Relaxed point defects in Gd2Hf2O7 (Fd-3m)

Each is one defect in a periodic cell, named by the atoms that it adds and removes. Nearby atoms may have rearranged, and its site needn't be the most stable one. Unless it was free, the lattice is the bulk crystal's, which may come from another functional.

One O vacancy (Gd16Hf16O55), relaxed in r2SCAN:
87
Lattice="0 10.535 0 10.535 0 0 10.535 10.535 -10.535" pbc="T T T"
Hf 15.815 10.547 -10.522
Gd 21.038 10.569 -10.529
Gd 13.147 13.187 -10.517
Hf 10.507 15.844 -10.49
Hf 13.162 18.47 -10.528
O 19.72 14.496 -9.634
O 14.502 19.759 -9.612
O 17.077 14.095 -9.261
O 17.078 17.126 -9.26
O 17.14 9.624 -9.197
O 11.837 11.892 -9.203
O 14.887 11.884 -9.242
O 19.308 11.855 -9.193
O 11.825 14.931 -9.19
O 14.013 17.134 -9.215
O 11.842 19.411 -9.209
O 9.242 9.253 -9.004
O 9.573 17.104 -9.015
O 14.448 14.514 -8.741
Gd 18.33 15.67 -8.01
Hf 10.532 8.036 -7.898
Gd 15.8 7.959 -7.921
Gd 13.164 10.569 -7.871
Gd 10.514 13.183 -7.878
Hf 15.795 13.152 -7.905
Hf 13.124 15.845 -7.872
Hf 7.977 10.431 -7.825
O 17.144 11.855 -7.029
O 11.651 17.106 -6.938
O 14.486 9.244 -6.584
O 6.8 9.254 -6.56
O 11.638 9.254 -6.609
O 9.218 11.559 -6.584
O 14.486 12.253 -6.584
O 12.268 14.497 -6.55
O 16.704 14.497 -6.618
O 9.219 14.581 -6.584
O 14.486 16.774 -6.584
O 6.787 6.57 -6.231
O 11.827 11.855 -6.14
Hf 5.314 5.309 -5.297
Hf 7.905 8.036 -5.27
Hf 10.46 10.431 -5.343
Gd 15.808 10.57 -5.299
Gd 7.924 13.184 -5.29
Hf 13.177 13.152 -5.263
Gd 13.173 7.959 -5.247
Gd 10.643 15.67 -5.159
O 14.524 14.514 -4.428
O 8.865 6.57 -4.152
O 9.195 9.253 -4.165
O 6.612 4.396 -3.978
O 4.424 6.599 -3.954
O 6.595 8.876 -3.959
O 11.832 9.624 -3.972
O 6.6 11.892 -3.966
O 9.664 11.855 -3.976
O 11.894 6.591 -3.909
O 14.085 11.884 -3.927
O 11.895 14.095 -3.907
O 3.935 9.223 -3.557
O 9.252 3.962 -3.534
Gd 5.29 2.651 -2.651
Hf 7.93 5.309 -2.679
Gd 2.661 5.302 -2.615
Hf 5.276 7.935 -2.64
Gd 10.557 7.958 -2.629
Hf 13.157 10.547 -2.647
Gd 7.934 10.568 -2.64
Hf 10.539 13.152 -2.626
O 6.589 6.6 -1.79
O 11.876 11.883 -1.717
O 7.062 3.976 -1.356
O 9.219 1.716 -1.317
O 3.951 3.949 -1.317
O 11.375 3.976 -1.277
O 9.219 6.238 -1.317
O 3.951 7.027 -1.317
O 1.712 9.223 -1.334
O 6.19 9.223 -1.3
O 9.219 9.243 -1.317
O 3.951 11.389 -1.317
O 6.561 1.349 -0.916
O 1.313 6.599 -0.844
Hf 7.898 2.617 -0.007
Gd 5.242 5.302 -0.018
Gd 7.88 7.958 -0.005
